Relaxed structures from a DFT study of Bi in place of Ba at the 180° domain wall on (100) in tetragonal BaTiO3

They can include metastable forms and reference structures, such as a clean host or a free molecule. Learned potentials proposed many of the starting structures, and made any amorphous part.

The defect with the wall at one place (Ba35BiO108Ti36, charge +1), relaxed in r2SCAN+rVV10:
180
Lattice="8.3186 0 0 0 7.8106 0 -0.0004 0 35.1627" pbc="T T T"
Ba 4.157 0.019 0.005
Ba 8.309 0.019 0.006
O 6.231 1.971 -0.003
Ba 4.157 3.924 0.005
Ba 8.309 3.924 0.006
O 6.231 5.876 -0.003
O 2.123 0.018 1.947
O 2.123 3.924 1.946
O 6.282 0.018 1.951
O 0.113 1.971 1.959
Ti 1.941 1.972 1.97
O 4.269 1.971 1.958
Ti 6.098 1.972 1.962
O 6.282 3.924 1.951
O 0.113 5.876 1.959
Ti 1.941 5.877 1.97
O 4.269 5.876 1.958
Ti 6.098 5.877 1.962
Ba 4.096 0.019 3.912
Ba 8.25 0.019 3.913
O 2.118 1.971 3.907
O 6.277 1.971 3.909
Ba 4.096 3.924 3.912
Ba 8.25 3.924 3.913
O 2.118 5.876 3.907
O 6.277 5.876 3.909
O 2.116 0.018 5.864
O 6.274 0.018 5.864
O 0.113 1.971 5.864
Ti 1.935 1.971 5.864
O 4.268 1.971 5.864
Ti 6.092 1.971 5.864
O 2.116 3.924 5.864
O 6.274 3.924 5.864
O 0.113 5.877 5.864
Ti 1.935 5.876 5.864
O 4.268 5.877 5.864
Ti 6.092 5.876 5.864
Ba 4.096 0.019 7.817
Ba 8.25 0.019 7.816
O 2.118 1.971 7.821
O 6.277 1.971 7.819
Ba 4.096 3.924 7.817
Ba 8.25 3.924 7.816
O 2.118 5.876 7.821
O 6.277 5.876 7.819
O 2.123 0.018 9.781
O 6.282 0.018 9.777
O 0.113 1.971 9.769
Ti 1.941 1.971 9.759
O 4.269 1.971 9.77
Ti 6.098 1.972 9.766
O 2.123 3.924 9.782
O 6.282 3.924 9.777
O 0.113 5.876 9.769
Ti 1.941 5.877 9.759
O 4.269 5.876 9.77
Ti 6.098 5.877 9.766
Ba 4.157 0.019 11.723
Ba 8.309 0.019 11.722
O 2.071 1.97 11.738
O 6.231 1.971 11.732
Ba 4.157 3.924 11.723
Ba 8.309 3.924 11.722
O 2.071 5.877 11.738
O 6.231 5.876 11.732
O 2.019 0.018 13.696
O 6.18 0.018 13.685
Ti 2.199 1.972 13.659
O 4.027 1.971 13.689
Ti 6.363 1.972 13.677
O 8.193 1.971 13.689
O 2.019 3.924 13.693
O 6.18 3.923 13.685
Ti 2.199 5.877 13.659
O 4.027 5.876 13.689
Ti 6.363 5.877 13.677
O 8.193 5.877 13.689
Ba 0.038 0.019 15.632
Ba 4.208 0.019 15.628
O 6.179 1.97 15.644
Ba 0.037 3.924 15.631
Ba 4.209 3.924 15.628
O 6.179 5.876 15.644
O 2.02 1.974 15.658
O 2.02 5.873 15.658
O 2.017 0.018 17.613
O 6.176 0.018 17.596
Ti 2.196 1.973 17.554
O 4.019 1.973 17.6
Ti 6.361 1.971 17.587
O 8.187 1.973 17.595
O 2.014 3.924 17.628
O 6.18 3.923 17.597
Ti 2.196 5.876 17.554
O 4.019 5.875 17.6
Ti 6.361 5.878 17.586
O 8.187 5.874 17.595
Ba 0.016 0.019 19.537
Ba 4.212 0.019 19.528
Ba 0.004 3.924 19.536
Ba 4.234 3.924 19.535
O 2.001 1.959 19.578
O 6.182 1.97 19.552
O 2.001 5.888 19.578
O 6.181 5.877 19.553
Ti 2.177 2.006 21.442
Ti 2.178 5.842 21.442
O 6.137 0.018 21.482
Ti 6.379 1.946 21.52
O 8.194 1.94 21.525
O 3.984 1.965 21.508
O 6.193 3.922 21.498
O 3.984 5.883 21.508
Ti 6.379 5.904 21.52
O 8.194 5.908 21.525
O 1.904 0.018 21.591
O 2 3.924 21.558
Bi 0.544 0.019 23.445
Ba 4.24 0.019 23.445
O 1.891 1.861 23.446
O 6.131 1.988 23.446
Ba 4.221 3.924 23.445
Ba 8.315 3.925 23.445
O 6.13 5.857 23.446
O 1.891 5.986 23.446
O 1.903 0.018 25.3
O 2 3.924 25.333
O 6.137 0.018 25.409
Ti 6.38 1.948 25.371
O 8.194 1.94 25.366
Ti 2.177 2.006 25.449
O 3.983 1.964 25.383
O 6.193 3.922 25.393
Ti 2.177 5.843 25.449
O 3.983 5.883 25.383
Ti 6.379 5.905 25.37
O 8.194 5.907 25.366
O 2 1.959 27.314
O 6.181 1.969 27.339
O 2.001 5.888 27.314
O 6.181 5.876 27.339
Ba 0.016 0.019 27.354
Ba 4.211 0.019 27.363
Ba 0.004 3.925 27.355
Ba 4.234 3.925 27.357
O 2.017 0.018 29.278
O 6.176 0.018 29.295
Ti 2.195 1.973 29.337
O 4.019 1.973 29.291
Ti 6.361 1.971 29.305
O 8.187 1.973 29.296
O 2.014 3.923 29.264
O 6.179 3.923 29.294
Ti 2.195 5.877 29.337
O 4.019 5.875 29.291
Ti 6.361 5.879 29.305
O 8.187 5.874 29.296
O 2.02 1.974 31.233
O 6.179 1.97 31.247
O 2.02 5.873 31.233
O 6.179 5.876 31.247
Ba 0.038 0.019 31.259
Ba 4.208 0.019 31.264
Ba 0.037 3.924 31.26
Ba 4.209 3.924 31.263
O 2.018 0.018 33.195
O 6.18 0.018 33.206
Ti 2.199 1.972 33.232
O 4.027 1.971 33.202
Ti 6.363 1.972 33.214
O 8.193 1.971 33.202
O 2.018 3.924 33.198
O 6.18 3.924 33.206
Ti 2.199 5.877 33.232
O 4.027 5.876 33.202
Ti 6.363 5.877 33.214
O 8.193 5.877 33.202
O 2.07 1.97 35.153
O 2.07 5.877 35.153

The defect with the wall at one place (Ba35BiO108Ti36, charge +1), relaxed in r2SCAN+rVV10:
180
Lattice="8.3186 0 0 0 7.8106 0 -0.0004 0 35.1627" pbc="T T T"
Ba 4.134 0.018 0
Ba 8.301 0.018 -0.001
O 2.06 1.97 0.009
O 6.22 1.969 0.015
Ba 4.134 3.924 0
Ba 8.301 3.924 -0.001
O 2.06 5.875 0.009
O 6.22 5.876 0.015
Ti 6.091 1.971 1.937
Ti 6.091 5.876 1.936
O 2.111 0.018 1.962
O 6.272 0.018 1.973
O 0.097 1.97 1.966
Ti 1.927 1.971 1.954
O 4.263 1.97 1.965
O 2.11 3.923 1.962
O 6.272 3.923 1.97
O 0.097 5.876 1.966
Ti 1.928 5.877 1.954
O 4.263 5.876 1.965
Ba 4.082 0.018 3.905
Ba 8.252 0.018 3.909
O 2.111 1.97 3.921
O 6.27 1.974 3.935
Ba 4.081 3.923 3.905
Ba 8.253 3.923 3.908
O 2.111 5.876 3.921
O 6.27 5.872 3.935
Ti 6.095 1.971 5.831
Ti 6.095 5.875 5.831
O 2.115 0.018 5.873
O 6.273 0.018 5.89
O 0.103 1.973 5.872
Ti 1.929 1.969 5.864
O 4.271 1.972 5.876
O 2.111 3.924 5.874
O 6.276 3.923 5.904
O 0.103 5.874 5.872
Ti 1.929 5.876 5.864
O 4.271 5.874 5.877
Ba 4.079 0.017 7.805
Ba 8.275 0.017 7.814
O 2.109 1.971 7.829
Ba 4.057 3.923 7.812
Ba 8.286 3.922 7.813
O 2.109 5.878 7.829
O 6.289 1.959 7.854
O 6.289 5.888 7.854
Ti 6.113 2.004 9.719
Ti 6.113 5.841 9.719
O 2.153 0.019 9.759
O 0.097 1.94 9.801
Ti 1.911 1.942 9.797
O 4.307 1.964 9.786
O 2.098 3.925 9.775
O 6.29 3.923 9.835
O 0.096 5.907 9.802
Ti 1.911 5.899 9.798
O 4.307 5.883 9.785
O 6.387 0.018 9.868
Ba 4.05 0.017 11.723
Bi 7.746 0.017 11.723
O 6.399 1.861 11.723
O 2.159 1.99 11.723
Ba 4.069 3.923 11.723
Ba 8.294 3.922 11.723
O 2.159 5.859 11.723
O 6.399 5.986 11.723
O 6.386 0.018 13.577
O 0.096 1.94 13.644
Ti 1.911 1.942 13.648
O 6.289 3.923 13.61
O 0.095 5.907 13.643
Ti 1.91 5.899 13.648
O 2.153 0.02 13.686
O 4.306 1.965 13.66
Ti 6.112 2.004 13.726
O 2.097 3.926 13.67
Ti 6.112 5.84 13.727
O 4.306 5.883 13.66
Ba 4.078 0.018 15.64
Ba 8.274 0.017 15.631
O 2.109 1.971 15.616
O 6.289 1.959 15.591
Ba 4.056 3.923 15.634
Ba 8.286 3.922 15.632
O 2.108 5.878 15.616
O 6.29 5.887 15.591
O 6.276 3.923 17.541
O 2.114 0.019 17.572
O 6.272 0.017 17.555
O 0.103 1.972 17.573
Ti 1.929 1.969 17.582
O 4.271 1.972 17.569
Ti 6.094 1.972 17.614
O 2.111 3.924 17.571
O 0.103 5.874 17.573
Ti 1.929 5.876 17.582
O 4.271 5.874 17.568
Ti 6.094 5.876 17.614
Ba 4.082 0.018 19.541
Ba 8.252 0.018 19.537
O 2.111 1.97 19.524
O 6.27 1.973 19.511
Ba 4.081 3.924 19.54
Ba 8.253 3.923 19.537
O 2.111 5.876 19.524
O 6.27 5.872 19.511
O 2.11 0.018 21.483
O 6.272 0.017 21.472
O 0.097 1.97 21.479
Ti 1.927 1.971 21.491
O 4.263 1.971 21.48
Ti 6.091 1.972 21.509
O 2.11 3.923 21.482
O 6.272 3.923 21.475
O 0.097 5.876 21.479
Ti 1.927 5.877 21.491
O 4.263 5.876 21.48
Ti 6.091 5.876 21.509
Ba 4.134 0.018 23.445
Ba 8.3 0.018 23.446
O 2.059 1.97 23.436
O 6.22 1.969 23.43
Ba 4.134 3.924 23.445
Ba 8.301 3.924 23.446
O 2.059 5.875 23.436
O 6.22 5.876 23.43
O 2.009 0.017 25.39
O 6.167 0.017 25.387
Ti 2.192 1.972 25.402
O 4.022 1.97 25.398
Ti 6.35 1.972 25.409
O 8.178 1.97 25.399
O 2.009 3.922 25.39
O 6.167 3.922 25.387
Ti 2.192 5.877 25.402
O 4.022 5.876 25.398
Ti 6.35 5.878 25.409
O 8.178 5.876 25.399
O 2.014 1.97 27.349
O 6.172 1.97 27.347
O 2.014 5.875 27.349
O 6.172 5.875 27.347
Ba 0.04 0.019 27.352
Ba 4.195 0.019 27.351
Ba 0.04 3.924 27.352
Ba 4.195 3.924 27.351
O 2.017 0.017 29.304
O 6.175 0.017 29.304
Ti 2.199 1.972 29.304
O 4.022 1.97 29.304
Ti 6.356 1.973 29.304
O 8.178 1.97 29.304
O 2.017 3.922 29.304
O 6.175 3.922 29.304
Ti 2.199 5.878 29.304
O 4.022 5.876 29.304
Ti 6.356 5.878 29.304
O 8.178 5.876 29.304
Ba 0.04 0.019 31.256
Ba 4.195 0.019 31.256
O 2.014 1.97 31.259
O 6.173 1.97 31.261
Ba 0.04 3.924 31.256
Ba 4.195 3.924 31.256
O 2.014 5.875 31.259
O 6.172 5.875 31.261
O 2.009 0.017 33.217
O 6.167 0.017 33.221
Ti 2.192 1.972 33.206
O 4.022 1.97 33.21
Ti 6.35 1.972 33.199
O 8.178 1.97 33.209
O 2.009 3.922 33.217
O 6.167 3.922 33.221
Ti 2.192 5.877 33.206
O 4.022 5.876 33.21
Ti 6.35 5.877 33.199
O 8.178 5.876 33.209

The defect with the wall at one place (Ba35BiO108Ti36, charge +1), relaxed in r2SCAN+rVV10:
180
Lattice="8.3186 0 0 0 7.8106 0 -0.0004 0 35.1627" pbc="T T T"
Ba 4.146 0.02 0
Ba 8.301 0.02 0
O 2.065 1.971 0.005
O 6.224 1.971 0.004
Ba 4.146 3.925 0
Ba 8.301 3.925 0
O 2.065 5.876 0.005
O 6.224 5.877 0.004
Ti 1.933 1.972 1.946
Ti 1.933 5.878 1.946
O 2.115 0.019 1.959
O 6.273 0.019 1.958
O 0.105 1.971 1.961
O 4.261 1.972 1.961
Ti 6.091 1.972 1.953
O 2.115 3.924 1.96
O 6.273 3.924 1.958
O 0.105 5.877 1.961
O 4.262 5.877 1.961
Ti 6.091 5.877 1.953
Ba 4.091 0.019 3.907
Ba 8.243 0.019 3.906
O 2.112 1.971 3.921
O 6.27 1.972 3.917
Ba 4.091 3.924 3.907
Ba 8.243 3.924 3.906
O 2.112 5.878 3.921
O 6.27 5.877 3.917
Ti 1.931 1.972 5.84
Ti 1.931 5.876 5.84
O 2.112 0.019 5.88
O 6.268 0.019 5.871
O 0.109 1.972 5.866
O 4.26 1.972 5.868
Ti 6.085 1.971 5.858
O 2.112 3.925 5.877
O 6.268 3.924 5.871
O 0.109 5.877 5.866
O 4.26 5.877 5.868
Ti 6.085 5.877 5.857
Ba 4.096 0.019 7.814
Ba 8.242 0.019 7.808
O 2.115 1.976 7.838
O 6.271 1.971 7.826
Ba 4.097 3.924 7.816
Ba 8.241 3.924 7.807
O 2.114 5.874 7.838
O 6.271 5.877 7.826
Ti 1.939 1.971 9.733
Ti 1.939 5.875 9.733
O 2.12 0.02 9.797
O 6.274 0.018 9.782
O 0.11 1.975 9.771
O 4.262 1.972 9.781
Ti 6.095 1.971 9.769
O 2.123 3.925 9.813
O 6.277 3.923 9.783
O 0.11 5.874 9.771
O 4.262 5.877 9.781
Ti 6.096 5.88 9.769
Ba 4.166 0.02 11.72
Ba 8.293 0.019 11.716
O 6.234 1.97 11.736
Ba 4.19 3.925 11.726
Ba 8.278 3.925 11.714
O 6.235 5.875 11.737
O 2.059 1.96 11.762
O 2.057 5.891 11.762
Ti 2.18 2.006 13.629
Ti 2.181 5.843 13.629
O 6.142 0.018 13.664
Ti 6.387 1.948 13.708
O 8.205 1.942 13.711
O 3.991 1.965 13.703
O 2.005 3.925 13.742
O 6.196 3.922 13.683
O 3.991 5.884 13.703
Ti 6.387 5.906 13.709
O 8.205 5.907 13.712
O 1.907 0.02 13.774
Bi 0.551 0.019 15.633
Ba 4.247 0.019 15.633
O 1.897 1.861 15.635
O 6.142 1.989 15.633
Ba 0.004 3.925 15.634
Ba 4.228 3.924 15.634
O 6.141 5.858 15.632
O 1.898 5.989 15.635
O 1.909 0.02 17.491
O 2.007 3.925 17.521
O 6.143 0.019 17.597
Ti 6.386 1.944 17.559
O 8.2 1.942 17.557
Ti 2.183 2.005 17.638
O 3.989 1.965 17.571
O 6.198 3.925 17.58
Ti 2.183 5.842 17.638
O 3.989 5.885 17.571
Ti 6.386 5.902 17.56
O 8.199 5.907 17.556
Ba 0.02 0.018 19.543
O 2.005 1.961 19.503
O 6.185 1.971 19.526
Ba 0.008 3.924 19.544
Ba 4.238 3.924 19.544
O 2.005 5.889 19.503
O 6.185 5.878 19.526
Ba 4.215 0.019 19.551
O 2.019 0.019 21.467
O 6.178 0.019 21.481
Ti 2.197 1.972 21.525
O 4.02 1.973 21.481
Ti 6.363 1.97 21.493
O 8.19 1.973 21.485
O 2.017 3.924 21.454
O 6.181 3.924 21.481
Ti 2.197 5.876 21.525
O 4.021 5.875 21.48
Ti 6.363 5.878 21.494
O 8.19 5.875 21.485
Ba 0.039 0.019 23.448
O 2.02 1.975 23.423
O 6.178 1.971 23.434
Ba 0.038 3.925 23.448
O 2.02 5.873 23.423
O 6.178 5.877 23.434
Ba 4.209 0.019 23.451
Ba 4.21 3.925 23.451
O 2.022 0.018 25.381
O 6.183 0.018 25.389
Ti 2.202 1.973 25.419
O 4.025 1.972 25.394
Ti 6.365 1.973 25.403
O 8.19 1.971 25.392
O 2.022 3.924 25.384
O 6.184 3.924 25.388
Ti 2.202 5.878 25.419
O 4.025 5.877 25.394
Ti 6.365 5.878 25.403
O 8.19 5.877 25.392
O 2.02 1.97 27.339
O 6.18 1.971 27.343
O 2.02 5.877 27.339
O 6.18 5.876 27.343
Ba 0.043 0.02 27.353
Ba 4.209 0.02 27.354
Ba 0.043 3.925 27.353
Ba 4.209 3.925 27.354
O 2.022 0.018 29.297
O 6.183 0.018 29.298
Ti 2.204 1.973 29.312
O 4.026 1.972 29.301
Ti 6.365 1.974 29.307
O 8.189 1.971 29.3
O 2.022 3.924 29.296
O 6.183 3.923 29.298
Ti 2.204 5.879 29.312
O 4.026 5.877 29.301
Ti 6.365 5.879 29.307
O 8.189 5.877 29.3
Ba 0.043 0.02 31.257
Ba 4.206 0.02 31.257
O 2.02 1.971 31.252
O 6.18 1.971 31.253
Ba 0.043 3.925 31.257
Ba 4.206 3.925 31.257
O 2.02 5.876 31.252
O 6.18 5.876 31.253
O 2.015 0.018 33.212
O 6.175 0.019 33.212
Ti 2.197 1.973 33.208
O 4.025 1.972 33.206
Ti 6.358 1.973 33.208
O 8.186 1.972 33.206
O 2.015 3.924 33.212
O 6.175 3.924 33.212
Ti 2.197 5.878 33.208
O 4.025 5.877 33.206
Ti 6.358 5.878 33.208
O 8.186 5.877 33.206

The defect with the wall at one place (Ba35BiO108Ti36, charge +1), relaxed in r2SCAN+rVV10:
180
Lattice="8.3186 0 0 0 7.8106 0 -0.0004 0 35.1627" pbc="T T T"
Ba 4.143 0.019 -0.001
Ba 8.297 0.019 0
O 2.062 1.971 0.004
O 6.221 1.971 0.002
Ba 4.143 3.925 -0.001
Ba 8.297 3.925 0
O 2.062 5.877 0.004
O 6.221 5.877 0.002
Ti 1.927 1.972 1.945
Ti 1.927 5.877 1.945
O 2.109 0.019 1.959
O 6.267 0.019 1.955
O 0.1 1.972 1.96
O 4.255 1.971 1.96
Ti 6.084 1.972 1.953
O 2.109 3.924 1.96
O 6.267 3.924 1.955
O 0.1 5.877 1.96
O 4.255 5.877 1.96
Ti 6.084 5.877 1.953
Ba 4.082 0.019 3.906
Ba 8.234 0.019 3.904
O 2.103 1.971 3.921
O 6.262 1.972 3.914
Ba 4.082 3.924 3.906
Ba 8.234 3.924 3.904
O 2.103 5.877 3.921
O 6.261 5.877 3.914
Ti 1.919 1.971 5.839
Ti 1.919 5.877 5.839
O 2.099 0.019 5.878
O 6.257 0.019 5.867
O 0.097 1.972 5.865
O 4.25 1.972 5.866
Ti 6.074 1.972 5.856
O 2.099 3.924 5.877
O 6.257 3.924 5.868
O 0.097 5.877 5.865
O 4.25 5.877 5.866
Ti 6.074 5.877 5.856
Ba 4.08 0.019 7.811
Ba 8.228 0.019 7.809
O 2.101 1.973 7.836
O 6.258 1.97 7.822
Ba 4.081 3.924 7.812
Ba 8.227 3.924 7.806
O 2.101 5.877 7.836
O 6.258 5.878 7.822
Ti 1.921 1.971 9.731
Ti 1.921 5.877 9.731
O 2.102 0.02 9.799
O 6.251 0.019 9.775
O 0.098 1.972 9.773
O 4.244 1.971 9.777
Ti 6.07 1.97 9.763
O 2.101 3.925 9.802
O 6.252 3.924 9.773
O 0.098 5.878 9.773
O 4.244 5.878 9.777
Ti 6.07 5.881 9.763
Ba 4.091 0.02 11.729
Ba 8.221 0.02 11.725
O 6.257 1.97 11.725
Ba 4.108 3.925 11.727
Ba 8.205 3.925 11.698
O 6.258 5.877 11.725
O 2.1 1.971 11.76
O 2.1 5.879 11.76
Ti 1.915 2.002 13.619
Ti 1.916 5.848 13.619
O 6.244 0.018 13.673
O 0.081 1.968 13.68
O 4.243 1.967 13.687
Ti 6.102 1.958 13.684
O 6.264 3.923 13.678
O 0.081 5.881 13.681
O 4.243 5.883 13.687
Ti 6.103 5.899 13.685
O 2.025 0.019 13.758
O 2.105 3.925 13.754
Ba 4.217 0.02 15.634
O 1.962 1.85 15.646
O 6.193 1.991 15.636
Ba 4.179 3.925 15.628
Ba 8.276 3.925 15.614
O 6.193 5.856 15.636
O 1.963 5.998 15.646
Bi 0.555 0.018 15.696
O 1.924 0.019 17.507
Ti 6.395 1.943 17.548
O 8.222 1.916 17.538
O 2.007 3.924 17.522
Ti 6.395 5.907 17.548
O 8.222 5.933 17.537
O 6.147 0.019 17.592
Ti 2.2 2.013 17.645
O 4.01 1.972 17.581
O 6.224 3.924 17.584
Ti 2.2 5.835 17.645
O 4.01 5.877 17.581
O 2.017 1.965 19.506
O 6.206 1.968 19.529
Ba 0.017 3.925 19.541
O 2.016 5.884 19.506
O 6.207 5.88 19.528
Ba 0.03 0.019 19.552
Ba 4.231 0.019 19.556
Ba 4.26 3.924 19.55
O 2.032 0.019 21.467
O 6.192 0.019 21.486
Ti 2.209 1.974 21.529
O 4.034 1.973 21.481
Ti 6.376 1.971 21.493
O 8.203 1.976 21.488
O 2.029 3.924 21.456
O 6.194 3.924 21.483
Ti 2.209 5.875 21.529
O 4.034 5.875 21.481
Ti 6.376 5.878 21.493
O 8.203 5.873 21.488
Ba 0.049 0.019 23.45
O 2.03 1.974 23.423
O 6.188 1.971 23.437
Ba 0.048 3.924 23.45
O 2.03 5.874 23.424
O 6.188 5.876 23.437
Ba 4.22 0.019 23.453
Ba 4.221 3.924 23.453
O 2.03 0.018 25.381
O 6.192 0.018 25.391
Ti 2.211 1.973 25.421
O 4.033 1.972 25.395
Ti 6.373 1.972 25.403
O 8.198 1.971 25.393
O 2.03 3.924 25.383
O 6.192 3.924 25.392
Ti 2.211 5.877 25.421
O 4.033 5.877 25.395
Ti 6.373 5.878 25.403
O 8.198 5.877 25.393
O 2.026 1.97 27.339
O 6.186 1.971 27.345
O 2.026 5.877 27.339
O 6.186 5.876 27.345
Ba 0.048 0.02 27.353
Ba 4.215 0.02 27.356
Ba 0.048 3.925 27.353
Ba 4.215 3.925 27.356
O 2.026 0.018 29.296
O 6.187 0.018 29.3
Ti 2.207 1.973 29.314
O 4.029 1.971 29.302
Ti 6.369 1.973 29.307
O 8.193 1.972 29.301
O 2.026 3.924 29.296
O 6.187 3.924 29.3
Ti 2.207 5.878 29.314
O 4.029 5.877 29.302
Ti 6.369 5.878 29.306
O 8.193 5.877 29.301
Ba 0.043 0.019 31.257
Ba 4.208 0.02 31.258
O 2.021 1.971 31.251
O 6.181 1.971 31.253
Ba 0.043 3.925 31.257
Ba 4.208 3.925 31.258
O 2.021 5.876 31.252
O 6.181 5.876 31.253
O 2.014 0.018 33.212
O 6.174 0.018 33.212
Ti 2.196 1.973 33.208
O 4.024 1.972 33.206
Ti 6.357 1.973 33.208
O 8.186 1.971 33.206
O 2.014 3.924 33.212
O 6.174 3.924 33.212
Ti 2.196 5.878 33.208
O 4.024 5.877 33.206
Ti 6.357 5.878 33.208
O 8.186 5.877 33.206

The defect with the wall at one place (Ba35BiO108Ti36, charge +1), relaxed in r2SCAN+rVV10:
180
Lattice="8.3186 0 0 0 7.8106 0 -0.0004 0 35.1627" pbc="T T T"
Ba 4.14 0.02 0.002
Ba 8.305 0.019 0.001
O 2.064 1.971 0.004
O 6.223 1.971 0.006
Ba 4.14 3.925 0.002
Ba 8.305 3.925 0.001
O 2.064 5.877 0.004
O 6.223 5.877 0.006
Ti 6.092 1.972 1.948
Ti 6.092 5.878 1.948
O 2.112 0.019 1.958
O 6.273 0.019 1.961
O 0.1 1.972 1.962
Ti 1.929 1.972 1.955
O 4.264 1.972 1.962
O 2.113 3.924 1.958
O 6.273 3.924 1.962
O 0.1 5.877 1.962
Ti 1.929 5.878 1.955
O 4.264 5.877 1.962
Ba 4.082 0.019 3.906
Ba 8.248 0.019 3.909
O 2.109 1.972 3.917
O 6.269 1.971 3.923
Ba 4.082 3.924 3.906
Ba 8.248 3.924 3.909
O 2.109 5.877 3.917
O 6.269 5.878 3.923
Ti 6.088 1.972 5.842
Ti 6.088 5.877 5.842
O 2.107 0.019 5.87
O 6.268 0.019 5.882
O 0.1 1.972 5.869
Ti 1.925 1.971 5.859
O 4.265 1.972 5.868
O 2.107 3.925 5.871
O 6.268 3.924 5.879
O 0.1 5.877 5.869
Ti 1.925 5.877 5.859
O 4.265 5.877 5.868
Ba 4.081 0.019 7.81
Ba 8.251 0.019 7.814
O 2.112 1.972 7.826
O 6.271 1.975 7.839
Ba 4.08 3.924 7.811
Ba 8.252 3.924 7.814
O 2.112 5.878 7.826
O 6.271 5.873 7.839
Ti 6.093 1.973 9.736
Ti 6.093 5.877 9.736
O 2.112 0.02 9.779
O 6.271 0.018 9.795
O 0.101 1.974 9.776
Ti 1.927 1.969 9.768
O 4.269 1.973 9.781
O 2.108 3.925 9.779
O 6.274 3.924 9.809
O 0.101 5.875 9.776
Ti 1.927 5.877 9.768
O 4.269 5.875 9.781
Ba 4.075 0.018 11.71
Ba 8.271 0.018 11.719
O 2.105 1.973 11.734
Ba 4.053 3.924 11.716
Ba 8.282 3.923 11.718
O 2.105 5.879 11.734
O 6.285 1.96 11.759
O 6.286 5.888 11.759
Ti 6.107 2.004 13.623
Ti 6.107 5.842 13.623
O 2.147 0.02 13.664
O 0.091 1.942 13.705
Ti 1.905 1.943 13.701
O 4.301 1.966 13.689
O 2.092 3.927 13.681
O 6.283 3.924 13.739
O 0.09 5.908 13.706
Ti 1.905 5.9 13.702
O 4.301 5.884 13.689
O 6.381 0.02 13.771
Ba 4.042 0.018 15.627
Bi 7.738 0.017 15.63
O 6.391 1.861 15.627
O 2.15 1.991 15.628
Ba 4.062 3.923 15.627
Ba 8.286 3.922 15.628
O 2.149 5.862 15.628
O 6.391 5.988 15.626
O 6.382 0.019 17.488
O 0.086 1.94 17.549
O 6.285 3.924 17.521
O 0.085 5.909 17.548
O 2.15 0.021 17.597
Ti 1.904 1.943 17.553
O 4.298 1.967 17.559
Ti 6.108 2.005 17.632
O 2.092 3.927 17.578
Ti 6.108 5.841 17.632
Ti 1.903 5.9 17.552
O 4.298 5.882 17.56
Ba 4.124 0.019 19.541
Ba 8.316 0.019 19.544
O 2.056 1.973 19.524
O 6.232 1.958 19.498
Ba 0.012 3.924 19.547
Ba 4.101 3.924 19.537
O 2.055 5.878 19.524
O 6.232 5.89 19.498
O 6.166 3.924 21.447
O 2.015 0.02 21.479
O 6.169 0.019 21.463
Ti 2.194 1.97 21.492
O 4.027 1.972 21.48
Ti 6.352 1.973 21.527
O 8.181 1.975 21.489
O 2.013 3.925 21.479
Ti 2.194 5.878 21.492
O 4.027 5.877 21.48
Ti 6.352 5.877 21.527
O 8.18 5.874 21.489
Ba 4.195 0.019 23.446
O 2.019 1.971 23.436
O 6.176 1.975 23.422
Ba 4.194 3.925 23.444
O 2.019 5.878 23.436
O 6.176 5.873 23.422
Ba 0.048 0.019 23.452
Ba 0.049 3.925 23.453
O 2.022 0.019 25.391
O 6.179 0.018 25.378
Ti 2.205 1.973 25.403
O 4.029 1.972 25.393
Ti 6.359 1.973 25.421
O 8.182 1.971 25.394
O 2.022 3.924 25.39
O 6.179 3.924 25.382
Ti 2.205 5.878 25.403
O 4.029 5.877 25.392
Ti 6.359 5.878 25.421
O 8.182 5.877 25.394
O 2.019 1.971 27.345
O 6.178 1.97 27.338
O 2.019 5.877 27.345
O 6.177 5.877 27.338
Ba 0.048 0.02 27.355
Ba 4.2 0.02 27.353
Ba 0.048 3.925 27.355
Ba 4.2 3.925 27.353
O 2.023 0.018 29.3
O 6.181 0.018 29.296
Ti 2.205 1.973 29.307
O 4.029 1.972 29.301
Ti 6.361 1.974 29.315
O 8.184 1.972 29.302
O 2.023 3.924 29.3
O 6.181 3.924 29.296
Ti 2.205 5.879 29.307
O 4.029 5.877 29.301
Ti 6.361 5.879 29.315
O 8.184 5.877 29.302
Ba 0.046 0.02 31.258
Ba 4.2 0.02 31.258
O 2.019 1.971 31.254
O 6.178 1.971 31.252
Ba 0.046 3.925 31.258
Ba 4.2 3.925 31.258
O 2.019 5.876 31.254
O 6.178 5.876 31.252
O 2.014 0.019 33.213
O 6.173 0.018 33.213
Ti 2.197 1.973 33.209
O 4.027 1.972 33.207
Ti 6.355 1.973 33.209
O 8.183 1.972 33.207
O 2.014 3.924 33.213
O 6.173 3.924 33.213
Ti 2.197 5.878 33.209
O 4.027 5.877 33.207
Ti 6.355 5.878 33.209
O 8.183 5.877 33.207
